Relaxed structures from a DFT study of SiMe3Cl adsorbed on a free sheet of graphene

They can include metastable forms and reference structures, such as a clean host or a free molecule. Learned potentials proposed many of the starting structures, and made any amorphous part.

A slab (C53ClH9Si), relaxed in r2SCAN+rVV10 with the first atom held:
64
Lattice="12.2736 0 0 -6.1368 10.6293 0 0 0 21" pbc="T T F"
C 0 0 5.001
C 2.456 0 5
C 4.911 0 5.01
C 7.365 0 5.01
C 9.82 0 4.998
C 0 1.417 5.002
C 2.456 1.417 5.001
C 4.911 1.417 5.01
C 7.365 1.417 5.01
C 9.82 1.417 4.999
C -1.227 2.125 5.002
C 1.228 2.126 5.002
C 3.683 2.126 5.008
C 6.138 2.125 5.012
C 8.593 2.125 5.007
C -1.227 3.542 5.009
C 1.228 3.543 5.01
C 3.683 3.543 5.011
C 6.138 3.542 5.012
C 8.593 3.542 5.011
C -2.454 4.251 5.011
C 0.001 4.251 5.013
C 2.455 4.251 5.012
C 4.91 4.251 5.012
C 7.365 4.251 5.012
C -2.454 5.668 5.013
C 0.001 5.668 5.016
C 2.456 5.669 5.014
C 4.91 5.668 5.01
C 7.365 5.668 5.009
C -3.681 6.377 5.009
C -1.227 6.377 5.014
C 1.228 6.377 5.015
C 3.683 6.377 5.011
C 6.138 6.377 5.005
C -3.681 7.794 5.005
C -1.226 7.794 5.013
C 1.228 7.795 5.014
C 3.683 7.795 5.007
C 6.137 7.794 4.996
C -4.909 8.503 4.997
C -2.454 8.503 5.009
C 0.001 8.503 5.014
C 2.456 8.503 5.01
C 4.91 8.504 4.998
C -4.909 9.92 4.998
C -2.454 9.92 5.006
C 0.001 9.92 5.012
C 2.456 9.921 5.006
C 4.91 9.921 4.998
H 1.544 0.862 7.558
H 6.258 8.759 7.55
Cl 10.564 0.816 8.398
C 1.459 0.902 8.645
C 6.181 8.801 8.637
H 1.386 1.95 8.938
H 5.285 8.253 8.933
H 2.381 0.493 9.068
H 7.05 8.285 9.056
Si 6.123 10.561 9.231
C 12.072 0.022 11.079
H -0.283 1.056 11.417
H 5.043 10.117 11.409
H -5.473 10.201 11.572

A slab (C53ClH9Si), relaxed in r2SCAN+rVV10 with the first atom held:
64
Lattice="12.2736 0 0 -6.1368 10.6293 0 0 0 21" pbc="T T F"
C 0 0 5.001
C 2.455 0 5.004
C 4.91 0 5.006
C 7.364 0 5.005
C 9.819 0 5.002
C 0 1.417 4.991
C 2.455 1.417 5.001
C 4.91 1.417 5.006
C 7.365 1.417 5.001
C 9.819 1.417 4.992
C -1.228 2.126 4.982
C 1.227 2.126 4.99
C 3.682 2.126 5.004
C 6.137 2.126 5.003
C 8.592 2.127 4.99
C -1.228 3.543 4.966
C 1.227 3.543 4.982
C 3.683 3.543 5.002
C 6.138 3.543 5.001
C 8.592 3.543 4.978
C -2.455 4.252 4.962
C 0 4.252 4.968
C 2.455 4.252 4.993
C 4.91 4.252 5.004
C 7.365 4.252 4.991
C -2.455 5.668 4.968
C 0 5.669 4.968
C 2.455 5.669 4.994
C 4.91 5.669 5.005
C 7.365 5.669 4.994
C -3.682 6.377 4.986
C -1.228 6.377 4.971
C 1.227 6.378 4.984
C 3.682 6.378 5.003
C 6.137 6.377 5.003
C -3.682 7.794 4.996
C -1.227 7.794 4.99
C 1.228 7.795 4.996
C 3.682 7.795 5.005
C 6.137 7.795 5.005
C -4.909 8.503 5.003
C -2.455 8.503 4.998
C 0 8.503 4.998
C 2.455 8.504 5.004
C 4.91 8.503 5.007
C -4.909 9.921 5.004
C -2.455 9.92 5.005
C 0 9.921 5.005
C 2.455 9.921 5.005
C 4.91 9.921 5.004
H 0.038 3.047 7.527
H -0.053 6.144 7.609
Cl 9.395 4.496 8.401
C -0.064 3.022 8.613
C -0.143 6.099 8.695
H -0.591 2.104 8.882
H 0.94 2.975 9.044
H -0.711 6.972 9.023
H 0.862 6.168 9.119
Si -0.967 4.523 9.236
C -1.183 4.468 11.082
H -1.708 3.562 11.389
H -1.756 5.327 11.436
H -0.211 4.481 11.581

A slab (C53ClH9Si), relaxed in r2SCAN+rVV10 with the first atom held:
64
Lattice="12.2736 0 0 -6.1368 10.6293 0 0 0 21" pbc="T T F"
C 0 0 5.001
C 2.454 0 5.034
C 7.364 -0.001 5.043
C 9.819 -0.001 5.011
C 0 1.417 5
C 2.454 1.417 5.032
C 7.364 1.417 5.042
C 9.819 1.417 5.007
C -1.227 2.125 5.004
C 1.227 2.125 5.017
C 3.682 2.125 5.046
C 8.592 2.125 5.029
C -1.227 3.542 5.022
C 1.227 3.542 5.031
C 3.682 3.542 5.05
C 8.592 3.542 5.04
C -2.454 4.25 5.037
C 0 4.25 5.033
C 2.454 4.25 5.045
C -2.455 5.668 5.049
C 0 5.667 5.047
C -3.682 7.794 5.049
C 3.682 7.794 5.043
C 6.137 7.794 5.041
C -4.91 8.503 5.038
C 2.454 8.502 5.043
C 4.909 8.503 5.031
C -4.909 9.92 5.022
C -2.455 9.92 5.048
C 2.455 9.92 5.033
C 4.909 9.92 5.009
C 4.909 -0.001 5.052
C 4.909 1.416 5.052
C 6.137 2.125 5.052
C 6.137 3.542 5.054
C 4.909 4.251 5.055
C 7.364 4.251 5.051
C 2.454 5.668 5.051
C 4.909 5.668 5.054
C 7.364 5.668 5.053
C -3.682 6.377 5.053
C -1.227 6.376 5.051
C 1.227 6.376 5.051
C 3.682 6.377 5.051
C 6.137 6.377 5.052
C -1.227 7.794 5.055
C 1.227 7.794 5.052
C -2.455 8.503 5.052
C 0 8.502 5.054
C 0 9.92 5.052
H 9.448 0.841 7.639
H 5.98 9.935 7.64
Cl -0.031 2.605 8.381
C 9.524 0.977 8.719
C 6.05 10.065 8.721
H 9.032 1.917 8.976
H -5.165 10.102 8.989
H 8.974 0.163 9.199
H 5.612 9.182 9.195
Si 11.298 0.973 9.273
C 11.434 1.212 11.112
H 0.205 1.252 11.427
H 10.952 2.139 11.424
H 10.953 0.385 11.642

A slab (C53ClH9Si), relaxed in r2SCAN+rVV10 with the first atom held:
64
Lattice="12.2736 0 0 -6.1368 10.6293 0 0 0 21" pbc="T T F"
C 0 0 5.001
C 2.455 0 4.996
C 4.909 0 4.992
C 7.364 0 4.987
C 9.818 0 4.989
C 0 1.417 5.003
C 2.455 1.417 4.998
C 4.909 1.417 4.992
C 7.364 1.417 4.99
C 9.819 1.417 4.996
C -1.228 2.126 5.001
C 1.227 2.126 5.001
C 3.682 2.126 4.994
C 6.137 2.126 4.99
C 8.591 2.126 4.993
C -1.227 3.543 4.999
C 1.227 3.543 4.997
C 3.682 3.543 4.989
C 6.137 3.543 4.987
C 8.591 3.543 4.993
C -2.455 4.251 4.995
C 0 4.251 4.998
C 2.455 4.251 4.991
C 4.909 4.251 4.983
C 7.364 4.251 4.988
C -2.455 5.669 4.993
C 0 5.669 4.994
C 2.455 5.668 4.985
C 4.909 5.668 4.976
C 7.364 5.668 4.985
C -3.682 6.377 4.99
C -1.228 6.377 4.993
C 1.227 6.377 4.988
C 3.682 6.377 4.977
C 6.137 6.377 4.979
C -3.682 7.794 4.99
C -1.227 7.794 4.992
C 1.227 7.794 4.986
C 3.682 7.794 4.98
C 6.137 7.794 4.984
C -4.909 8.503 4.987
C -2.455 8.503 4.992
C 0 8.503 4.989
C 2.454 8.503 4.98
C 4.909 8.503 4.986
C -4.909 9.92 4.993
C -2.455 9.92 4.994
C 0 9.92 4.989
C 2.454 9.92 4.982
C 4.909 9.921 4.993
H 4.89 6.625 7.543
H 3.336 9.383 7.547
H 6.5 9.35 7.556
C 4.885 6.675 8.635
C 6.452 9.318 8.647
C 3.38 9.353 8.638
H 5.76 6.135 9.002
H 3.993 6.157 8.993
H -4.93 8.803 9.009
H 2.474 8.862 8.999
H -5.793 10.344 9.017
H 3.376 10.382 9.005
Si 4.904 8.447 9.199
Cl 4.9 8.441 11.277
